Relaxed crystal structures

Zr4Fe6AlSi (P-3m1), relaxed in r2SCAN:
{"group": "P-3m1", "cell": {"a": 5.021, "c": 8.213}, "sites": [["Zr", "2d", "1/3", "2/3", 0.0629], ["Zr", "2d", "1/3", "2/3", 0.4379], ["Al", "1a", 0, 0, 0], ["Si", "1b", 0, 0, 0.5], ["Fe", "6i", 0.8297, 0.1703, 0.2517]]}

Nb4Fe6AlSi (P-3m1), relaxed in r2SCAN:
{"group": "P-3m1", "cell": {"a": 4.846, "c": 8.041}, "sites": [["Nb", "2d", "1/3", "2/3", 0.0626], ["Nb", "2d", "1/3", "2/3", 0.4379], ["Al", "1a", 0, 0, 0], ["Si", "1b", 0, 0, 0.5], ["Fe", "6i", 0.8293, 0.1707, 0.253]]}

ScHfFe3Al (P63mc), relaxed in r2SCAN:
{"group": "P6_3mc", "cell": {"a": 5.041, "c": 8.179}, "sites": [["Hf", "2b", "1/3", "2/3", 0.063], ["Sc", "2b", "1/3", "2/3", 0.4382], ["Al", "2a", 0, 0, 0.0012], ["Fe", "6c", 0.828, 0.172, 0.2509]]}

Zr4Fe6RuAl (P-3m1), relaxed in r2SCAN:
{"group": "P-3m1", "cell": {"a": 5.032, "c": 8.396}, "sites": [["Zr", "2d", "1/3", "2/3", 0.0663], ["Zr", "2d", "1/3", "2/3", 0.4387], ["Al", "1a", 0, 0, 0], ["Ru", "1b", 0, 0, 0.5], ["Fe", "6i", 0.8302, 0.1698, 0.2481]]}

HfZr3Fe6Al2 (P3m1), relaxed in r2SCAN:
{"group": "P3m1", "cell": {"a": 5.045, "c": 8.26}, "sites": [["Hf", "1b", "1/3", "2/3", 0.0637], ["Zr", "1b", "1/3", "2/3", 0.4351], ["Zr", "1c", "2/3", "1/3", 0.5617], ["Zr", "1c", "2/3", "1/3", 0.9348], ["Al", "1a", 0, 0, -0.0008], ["Al", "1a", 0, 0, 0.4989], ["Fe", "3d", 0.8287, 0.1713, 0.2459], ["Fe", "3d", 0.1715, 0.8285, 0.7518]]}

HfZr2TiFe6Al2 (P3m1), relaxed in r2SCAN:
{"group": "P3m1", "cell": {"a": 4.997, "c": 8.191}, "sites": [["Hf", "1b", "1/3", "2/3", 0.064], ["Zr", "1b", "1/3", "2/3", 0.4378], ["Ti", "1c", "2/3", "1/3", 0.5568], ["Zr", "1c", "2/3", "1/3", 0.9256], ["Al", "1a", 0, 0, -0.0026], ["Al", "1a", 0, 0, 0.4973], ["Fe", "3d", 0.8284, 0.1716, 0.2463], ["Fe", "3d", 0.1712, 0.8288, 0.7471]]}

HfZr3Fe6Al2 (R3m), relaxed in r2SCAN:
{"group": "R3m", "cell": {"a": 5.03, "c": 24.982}, "sites": [["Hf", "3a", 0, 0, 0.1875], ["Zr", "3a", 0, 0, 0.3095], ["Zr", "3a", 0, 0, 0.6869], ["Zr", "3a", 0, 0, 0.8094], ["Al", "3a", 0, 0, -0.0018], ["Al", "3a", 0, 0, 0.4984], ["Fe", "9b", 0.5, 0.5, 0.2483], ["Fe", "9b", 0.4997, 0.5003, 0.7482]]}

HfZr3Fe6Al2 (Cm), relaxed in r2SCAN:
{"group": "Cm", "cell": {"a": 8.783, "b": 5.13, "c": 8.265, "beta": 90.06}, "sites": [["Hf", "2a", 0.3333, 0, 0.066], ["Zr", "2a", 0.3337, 0, 0.4329], ["Zr", "2a", 0.6695, 0, 0.552], ["Zr", "2a", 0.6697, 0, 0.9476], ["Fe", "2a", 0.0055, 0, 0.0053], ["Fe", "2a", 0.0055, 0, 0.4943], ["Fe", "2a", 0.8374, 0, 0.2484], ["Fe", "4b", 0.0865, 0.7493, 0.2484], ["Fe", "2a", 0.1665, 0, 0.7511], ["Al", "4b", 0.9183, 0.2511, 0.7505]]}
